Relaxed structures: InAs0.3125P0.6875/In0.625Al0.25Ga0.125As0.875P0.125 on InP(001)

Each layer is strained to the substrate's lattice, and an alloy is one quasirandom cell.

Bulk In0.625Al0.25Ga0.125As0.875P0.125, strained in its (001) plane (4 Al, 14 As, 2 Ga, 10 In and 2 P atoms), relaxed in r2SCAN+rVV10:
32
Lattice="8.3226 0 0 0 8.3226 0 0 0 11.8162" pbc="T T T"
Ga 4.165 0.08 0.72
In 8.316 0.1 0.69
In 0.001 4.048 0.699
In 4.158 4.099 0.735
As 2.169 0.115 2.178
As 6.151 0.119 2.177
As 2.082 4.056 2.295
As 6.239 4.057 2.293
Al 2.113 2.055 3.69
Al 6.209 2.053 3.683
In 2.113 6.275 3.698
In 6.206 6.282 3.686
As 8.317 2.062 4.974
As 4.167 1.984 5.091
As 8.315 6.23 5.213
As 4.165 6.329 5.334
Al 4.167 0.077 6.661
In 8.318 0.063 6.651
In 4.202 4.076 6.694
In 8.282 4.069 6.684
As 2.171 0.123 8.11
As 6.151 0.123 8.119
As 2.085 4.049 8.222
P 6.238 4.042 8.226
Ga 2.065 2.05 9.634
Al 6.267 2.094 9.593
In 6.208 6.235 9.562
In 2.115 6.281 9.598
P 8.317 2.068 10.877
As 4.173 2 10.977
As 8.314 6.239 11.092
As 4.171 6.339 11.201

A superlattice of the two layers (6 Al, 31 As, 3 Ga, 39 In and 17 P atoms), relaxed in r2SCAN:
96
Lattice="8.3226 0 0 0 8.3226 0 0 0 35.7765" pbc="T T T"
In 4.197 0.044 0.707
In 8.285 0.054 0.728
In 0 4.102 0.732
In 4.16 4.123 0.749
As 2.088 0.03 2.237
P 6.232 0.032 2.218
P 2.08 4.123 2.223
P 6.242 4.127 2.219
In 6.241 6.246 3.646
In 6.201 2.074 3.734
In 2.079 6.192 3.702
In 2.124 2.122 3.792
As 4.178 6.245 5.246
As 8.303 6.248 5.245
P 4.181 2.075 5.281
As 8.306 2.074 5.275
In 4.163 0.031 6.804
In 4.209 4.128 6.77
In 8.271 4.168 6.807
In 8.321 8.316 6.841
P 2.087 0.003 8.301
P 6.235 0.002 8.302
As 2.087 4.158 8.294
P 6.231 4.157 8.301
In 2.076 2.043 9.821
In 6.243 2.086 9.774
In 6.239 6.235 9.765
In 2.08 6.279 9.812
P 4.176 6.237 11.249
P 4.176 2.083 11.259
P 8.305 2.091 11.273
P 8.305 6.228 11.266
In 4.163 4.166 12.729
In 4.21 8.315 12.702
In 8.268 8.321 12.714
In 8.318 4.159 12.777
P 2.107 4.161 14.232
P 6.213 4.161 14.239
As 2.084 8.315 14.203
P 6.232 8.317 14.225
In 2.141 2.103 15.728
In 6.183 2.067 15.698
In 2.102 6.211 15.74
In 6.217 6.25 15.707
As 8.316 2.1 17.191
P 4.168 1.99 17.265
As 8.313 6.217 17.261
As 4.168 6.336 17.339
In 0.007 0.028 18.75
Ga 4.158 0.082 18.7
In 4.171 4.092 18.718
In 8.312 4.126 18.814
As 2.193 0.097 20.203
As 6.133 0.101 20.184
As 2.119 4.07 20.322
As 6.202 4.074 20.341
Al 6.203 2.042 21.686
Al 2.121 2.053 21.694
In 2.143 6.274 21.738
In 6.18 6.294 21.728
As 8.318 2.061 22.969
As 4.169 1.976 23.1
As 8.317 6.23 23.213
As 4.167 6.329 23.388
In 8.32 0.063 24.65
Al 4.168 0.084 24.679
In 4.205 4.06 24.711
In 8.282 4.068 24.682
As 2.171 0.125 26.109
As 6.153 0.126 26.12
As 2.083 4.05 26.225
P 6.243 4.041 26.231
Ga 2.067 2.048 27.625
Al 6.267 2.093 27.587
In 6.205 6.238 27.564
In 2.121 6.286 27.6
P 8.318 2.056 28.851
As 4.175 2.002 28.969
As 8.315 6.252 29.082
As 4.173 6.345 29.209
Ga 4.17 0.093 30.539
In 8.31 0.112 30.5
In 0.007 4.039 30.462
In 4.154 4.095 30.549
As 2.164 0.135 31.982
As 6.155 0.134 32.002
As 2.055 4.047 32.079
As 6.268 4.042 32.06
In 6.243 6.257 33.449
Al 2.095 2.067 33.501
Al 6.228 2.08 33.498
In 2.079 6.276 33.458
As 8.319 2.066 34.831
As 4.165 2.095 34.858
As 4.165 6.234 35.008
As 8.318 6.25 35.018
